Relaxed structures from a DFT study of Cu on Hf's site in HfO2 (P21/c)

They can include metastable forms and reference structures, such as a clean host or a free molecule. Learned potentials proposed many of the starting structures, and made any amorphous part.

A periodic cell (CuHf47O96, charge -1, net moment 2 μB), relaxed in r2SCAN:
144
Lattice="-4.2421 10.3633 -5.2226 4.2421 10.3633 5.2226 11.0983 -5.1817 -5.2226" pbc="T T T"
Hf 7.709 7.496 -8.891
O 6.031 6.572 -8.098
O 6.666 3.986 -7.733
O 6.666 9.129 -7.719
O 8.482 1.739 -7.019
O 8.409 6.848 -6.987
O 3.361 6.916 -7.019
Hf 5.147 2.869 -6.756
Hf 5.138 7.939 -6.758
Hf -0.023 7.986 -6.748
Hf 7.31 0.229 -6.309
Hf 2.203 5.406 -6.307
Hf 2.214 10.57 -6.307
Hf 7.305 10.582 -6.312
Cu 7.431 5.317 -6.087
O 9.034 -0.859 -6.04
O 3.918 4.317 -6.027
O 9.077 4.327 -6.008
O -1.186 9.497 -6.039
O 3.926 9.488 -6.028
O 9.027 9.501 -6.027
O 10.87 -3.866 -5.381
O 10.858 1.336 -5.335
O 5.741 1.352 -5.335
O 0.625 6.516 -5.332
O 5.774 6.492 -5.345
O 10.862 6.509 -5.325
O 0.63 11.698 -5.335
O 5.741 11.698 -5.333
O 10.842 11.705 -5.333
O 6.278 3.849 -5.114
O 1.12 9.024 -5.107
O 6.236 9.027 -5.114
O 8.058 0.879 -4.419
O 8.074 6.041 -4.377
O 2.95 6.055 -4.413
O -2.172 11.221 -4.426
O 2.935 11.226 -4.403
O 8.05 11.229 -4.406
Hf 4.698 4.981 -4.164
Hf 9.772 -0.226 -4.128
Hf 9.797 4.95 -4.128
Hf -0.456 10.147 -4.135
Hf 4.659 10.142 -4.143
Hf 9.775 10.153 -4.131
Hf 9.789 15.361 -4.112
Hf 6.887 2.378 -3.703
Hf 11.993 2.367 -3.696
Hf 1.764 7.552 -3.695
Hf 6.869 7.554 -3.73
Hf 11.99 7.558 -3.699
Hf 1.753 12.738 -3.691
Hf 6.892 12.743 -3.688
Hf 11.976 12.777 -3.688
O 8.555 -1.679 -3.414
O 3.498 3.467 -3.427
O 8.61 3.452 -3.41
O -1.613 8.627 -3.429
O 3.484 8.637 -3.415
O 8.602 8.633 -3.433
O -1.657 13.793 -3.389
O 3.478 13.824 -3.421
O 8.598 13.839 -3.423
O 5.311 1.259 -2.727
O 10.415 1.264 -2.724
O 0.191 6.435 -2.722
O 5.303 6.449 -2.73
O 10.422 6.441 -2.721
O 0.185 11.612 -2.719
O 5.307 11.627 -2.727
O 10.42 11.634 -2.723
O 5.296 16.803 -2.723
O 5.781 -1.252 -2.496
O 0.686 3.928 -2.497
O 5.804 3.934 -2.501
O 10.921 3.924 -2.494
O 0.691 9.106 -2.496
O 5.801 9.112 -2.506
O 10.908 9.115 -2.496
O 0.66 14.27 -2.487
O 5.793 14.296 -2.496
O 2.515 1.725 -1.815
O 7.619 1.726 -1.793
O 12.727 1.73 -1.795
O 2.503 6.901 -1.79
O 7.616 6.903 -1.816
O 12.729 6.915 -1.798
O 2.503 12.089 -1.798
O 7.632 12.104 -1.801
O 2.493 17.266 -1.801
Hf -0.883 2.81 -1.522
Hf 4.231 2.81 -1.531
Hf 9.34 2.809 -1.517
Hf -0.899 7.996 -1.524
Hf 4.23 7.99 -1.523
Hf 9.335 7.991 -1.528
Hf -0.964 13.122 -1.509
Hf 4.223 13.177 -1.525
Hf 1.335 0.219 -1.103
Hf 1.323 5.391 -1.079
Hf 6.439 5.404 -1.09
Hf 11.558 5.404 -1.08
Hf 1.327 10.58 -1.089
Hf 6.454 10.599 -1.103
Hf 1.306 15.754 -1.084
O 3.041 4.299 -0.793
O 8.159 4.318 -0.809
O 13.276 4.324 -0.815
O 3.053 9.502 -0.815
O 8.164 9.501 -0.818
O 3.04 14.683 -0.812
O 4.862 6.51 -0.111
O 9.965 6.523 -0.116
O 4.874 11.702 -0.123
O 0.234 3.829 0.119
O 5.358 3.846 0.118
O 10.47 3.849 0.115
O 0.264 9.024 0.117
O 5.364 9.026 0.106
O 10.47 9.038 0.112
O 0.234 14.205 0.12
O 5.353 14.217 0.113
O 0.254 19.396 0.099
O 2.06 6.027 0.827
O 12.264 6.044 0.808
O 7.179 6.05 0.807
O 2.071 11.228 0.814
O 7.18 11.23 0.805
O 2.05 16.414 0.816
Hf 3.774 4.934 1.11
Hf 8.904 4.968 1.088
Hf 3.796 10.148 1.081
Hf 8.902 10.152 1.086
Hf 3.774 15.338 1.087
Hf 5.997 7.55 1.522
Hf 11.119 7.564 1.528
Hf 6.017 12.749 1.515
O 2.62 8.632 1.793
O 7.721 8.638 1.795
O 2.616 13.819 1.797
O 4.426 6.427 2.499
O 4.444 11.624 2.478
O 4.925 9.106 2.716
Hf 3.349 8.001 3.705

A periodic cell (CuHf47O96, charge -2, net moment 1 μB), relaxed in r2SCAN:
144
Lattice="-4.2421 10.3633 -5.2226 4.2421 10.3633 5.2226 11.0983 -5.1817 -5.2226" pbc="T T T"
Hf 7.739 7.553 -8.913
O 6.174 6.412 -7.942
O 6.673 3.913 -7.72
O 6.671 9.046 -7.702
O 8.471 1.747 -7.003
O 3.363 6.904 -7.017
O 8.478 6.925 -7.016
Hf -0.008 7.997 -6.754
Hf 5.105 2.802 -6.733
Hf 5.096 7.98 -6.738
Hf 7.311 0.218 -6.3
Hf 2.193 5.394 -6.313
Hf 7.325 5.391 -6.304
Hf 2.211 10.603 -6.316
Hf 7.284 10.611 -6.34
O 9.038 -0.86 -6.058
O 9.077 4.375 -6.108
O 3.913 4.31 -6.037
O -1.184 9.516 -6.048
O 3.926 9.502 -6.043
O 9.035 9.511 -6.044
O 10.836 1.334 -5.356
O 10.847 -3.845 -5.331
O 5.746 1.334 -5.332
O 0.621 6.512 -5.339
O 5.728 6.509 -5.336
O 10.867 6.533 -5.336
O 5.753 11.636 -5.292
O 0.618 11.7 -5.323
O 10.862 11.706 -5.334
O 6.225 3.85 -5.115
O 1.117 9.02 -5.121
O 6.232 9.012 -5.107
O 8.037 0.811 -4.381
O 2.93 6.031 -4.41
O 8.049 6.058 -4.411
O -2.184 11.211 -4.397
O 2.924 11.208 -4.385
O 8.064 11.244 -4.416
Hf 9.789 -0.222 -4.12
Hf 9.793 4.928 -4.113
Hf 4.668 4.956 -4.137
Hf -0.449 10.143 -4.14
Hf 4.671 10.147 -4.135
Hf 9.765 10.151 -4.142
Hf 9.756 15.323 -4.138
Hf 11.928 2.394 -3.661
Hf 11.972 7.542 -3.692
Hf 1.764 7.552 -3.708
Hf 6.88 7.551 -3.704
Hf 1.754 12.737 -3.697
Hf 6.871 12.732 -3.706
Hf 11.984 12.739 -3.698
Hf 6.989 2.408 -3.647
O 8.621 3.459 -3.596
O -1.615 8.609 -3.455
O 8.612 -1.758 -3.431
O 3.479 3.451 -3.424
O 3.492 8.614 -3.438
O 8.593 8.651 -3.423
O -1.625 13.809 -3.434
O 3.481 13.81 -3.431
O 8.602 13.809 -3.421
O 10.531 1.14 -2.777
O 5.291 1.253 -2.705
O 0.191 6.435 -2.732
O 5.296 6.445 -2.733
O 10.371 6.472 -2.717
O 0.184 11.616 -2.722
O 5.295 11.626 -2.709
O 10.414 11.618 -2.724
O 5.299 16.805 -2.725
O 11.088 4.031 -2.634
O 5.809 -1.251 -2.506
O 0.67 3.923 -2.493
O 5.789 3.942 -2.503
O 0.693 9.11 -2.527
O 5.79 9.122 -2.496
O 10.911 9.115 -2.498
O 0.681 14.29 -2.495
O 5.787 14.289 -2.49
O 2.492 1.74 -1.784
O 12.751 1.736 -1.785
O 2.495 6.916 -1.802
O 12.706 6.893 -1.797
O 7.583 6.959 -1.78
O 2.491 12.104 -1.791
O 7.611 12.094 -1.791
O 2.498 17.289 -1.781
O 7.568 1.788 -1.732
Hf -0.914 2.797 -1.523
Hf 4.238 2.806 -1.529
Hf -0.886 7.997 -1.531
Hf 4.224 7.988 -1.529
Hf 9.336 7.992 -1.519
Hf -0.897 13.18 -1.518
Hf 4.222 13.17 -1.523
Hf 1.324 0.22 -1.082
Hf 11.5 5.334 -1.125
Hf 1.322 5.408 -1.075
Hf 6.452 5.399 -1.085
Hf 1.315 10.577 -1.091
Hf 6.442 10.584 -1.079
Hf 1.325 15.764 -1.087
Cu 9.048 2.733 -0.943
O 3.052 4.324 -0.824
O 13.286 4.326 -0.82
O 8.159 4.407 -0.824
O 3.061 9.516 -0.832
O 8.17 9.523 -0.811
O 3.054 14.693 -0.819
O 4.857 6.528 -0.109
O 9.972 6.521 -0.11
O 4.868 11.705 -0.105
O 0.257 9.014 0.048
O 0.25 3.841 0.116
O 5.355 3.847 0.112
O 10.468 3.839 0.131
O 5.364 9.033 0.113
O 10.476 9.023 0.11
O 0.248 14.216 0.116
O 5.355 14.208 0.12
O 0.252 19.394 0.115
O 2.065 6.049 0.804
O 12.277 6.021 0.822
O 7.159 6.052 0.838
O 2.061 11.216 0.813
O 7.175 11.227 0.828
O 2.056 16.391 0.829
Hf 3.772 4.978 1.079
Hf 8.891 4.97 1.069
Hf 3.777 10.136 1.088
Hf 8.924 10.167 1.095
Hf 3.784 15.322 1.094
Hf 11.125 7.542 1.513
Hf 6.002 7.567 1.528
Hf 5.998 12.737 1.534
O 2.659 8.599 1.776
O 7.736 8.64 1.794
O 2.613 13.797 1.786
O 4.444 6.433 2.503
O 4.426 11.613 2.503
O 4.943 9.116 2.729
Hf 3.35 7.994 3.691

A periodic cell (CuHf47O96, charge -3), relaxed in r2SCAN:
144
Lattice="-4.2421 10.3633 -5.2226 4.2421 10.3633 5.2226 11.0983 -5.1817 -5.2226" pbc="T T T"
Hf 7.745 7.555 -8.928
O 6.188 6.431 -7.946
O 6.663 3.927 -7.719
O 6.689 9.116 -7.72
O 8.467 1.736 -7.01
O 3.402 6.926 -7.008
O 8.479 6.922 -7.004
Hf 5.099 7.999 -6.756
Hf 5.089 2.819 -6.738
Hf 7.298 0.21 -6.311
Hf 2.17 5.446 -6.324
Hf 7.308 5.398 -6.31
Hf 2.146 10.507 -6.334
Hf 7.313 10.582 -6.306
O 9.044 -0.853 -6.055
Cu -0.443 7.807 -6.107
O 3.958 9.524 -6.051
O 9.047 9.516 -6.054
O 3.925 4.334 -6.045
O 9.031 4.328 -6.029
O -1.161 9.608 -6.045
O 10.845 -3.841 -5.334
O 10.842 1.34 -5.323
O 5.754 1.351 -5.334
O 5.757 6.528 -5.338
O 10.844 6.5 -5.343
O 0.628 11.731 -5.332
O 5.753 11.707 -5.333
O 10.834 11.694 -5.322
O 0.684 6.455 -5.238
O 6.236 3.853 -5.109
O 6.249 9.033 -5.108
O 1.298 9.175 -4.964
O 8.047 0.848 -4.411
O 8.041 6.028 -4.391
O 2.991 6.093 -4.42
O -2.188 11.237 -4.383
O 8.044 11.205 -4.391
O 2.994 11.283 -4.422
Hf -0.441 10.109 -4.187
Hf 9.762 15.34 -4.15
Hf 9.765 -0.232 -4.137
Hf 4.653 4.974 -4.144
Hf 9.767 4.959 -4.123
Hf 9.777 10.14 -4.138
Hf 4.651 10.151 -4.142
Hf 6.858 2.354 -3.689
Hf 11.978 2.375 -3.686
Hf 11.997 7.549 -3.706
Hf 1.755 7.578 -3.716
Hf 6.873 7.561 -3.698
Hf 1.771 12.724 -3.715
Hf 6.871 12.739 -3.687
Hf 11.984 12.733 -3.697
O 8.619 8.604 -3.458
O 8.648 -1.768 -3.45
O 8.599 3.432 -3.44
O 3.479 3.476 -3.429
O -1.655 8.643 -3.404
O 3.518 8.638 -3.41
O -1.626 13.818 -3.431
O 3.488 13.82 -3.41
O 8.607 13.808 -3.435
O 5.428 16.677 -2.777
O 10.408 1.246 -2.721
O 5.251 1.293 -2.718
O 0.168 6.45 -2.693
O 5.311 6.437 -2.722
O 10.422 6.437 -2.731
O 0.195 11.61 -2.73
O 5.312 11.596 -2.716
O 10.407 11.614 -2.72
O 5.984 -1.143 -2.639
O 0.677 3.946 -2.502
O 5.801 3.931 -2.501
O 10.892 3.925 -2.487
O 0.661 9.085 -2.461
O 5.823 9.097 -2.495
O 10.922 9.11 -2.523
O 5.803 14.227 -2.473
O 0.686 14.28 -2.51
O 7.6 1.717 -1.809
O 2.471 1.787 -1.783
O 12.703 1.751 -1.778
O 2.502 6.914 -1.799
O 7.609 6.929 -1.786
O 12.727 6.911 -1.8
O 2.498 12.077 -1.801
O 7.61 12.114 -1.789
O 2.362 17.225 -1.837
Hf -0.882 2.803 -1.532
Hf 4.228 2.815 -1.52
Hf 9.311 2.792 -1.523
Hf -0.899 7.988 -1.514
Hf 4.236 7.991 -1.515
Hf 9.342 7.999 -1.529
Hf -0.883 13.162 -1.537
Hf 4.223 13.172 -1.512
Hf 1.374 0.205 -1.077
Hf 1.323 5.414 -1.09
Hf 6.444 5.4 -1.083
Hf 11.551 5.407 -1.071
Hf 1.317 10.573 -1.097
Hf 6.455 10.575 -1.081
Hf 1.307 15.758 -1.102
O 8.217 9.571 -0.9
O 3.051 4.346 -0.822
O 8.171 4.317 -0.839
O 13.278 4.321 -0.822
O 3.032 9.487 -0.811
O 3.046 14.675 -0.803
O 4.878 6.518 -0.112
O 9.971 6.519 -0.134
O 4.855 11.695 -0.114
O 10.483 9.012 0.05
O 0.251 3.848 0.106
O 10.478 3.846 0.123
O 5.364 3.857 0.108
O 0.235 9.025 0.131
O 5.342 9.045 0.095
O 0.225 14.176 0.108
O 5.363 14.195 0.115
O 0.248 19.385 0.108
O 2.044 6.045 0.818
O 7.183 5.999 0.804
O 12.296 6.048 0.806
O 2.059 11.217 0.807
O 7.177 11.241 0.812
O 2.038 16.384 0.837
Hf 3.793 4.982 1.088
Hf 8.92 4.962 1.105
Hf 3.799 10.138 1.085
Hf 8.918 10.103 1.117
Hf 3.803 15.347 1.085
Hf 6.007 12.735 1.517
Hf 6.108 7.567 1.56
Hf 11.054 7.578 1.57
O 7.734 8.635 1.578
O 2.596 8.645 1.801
O 2.621 13.798 1.79
O 4.313 6.42 2.499
O 4.429 11.626 2.485
O 4.919 9.114 2.715
Hf 3.37 7.98 3.687
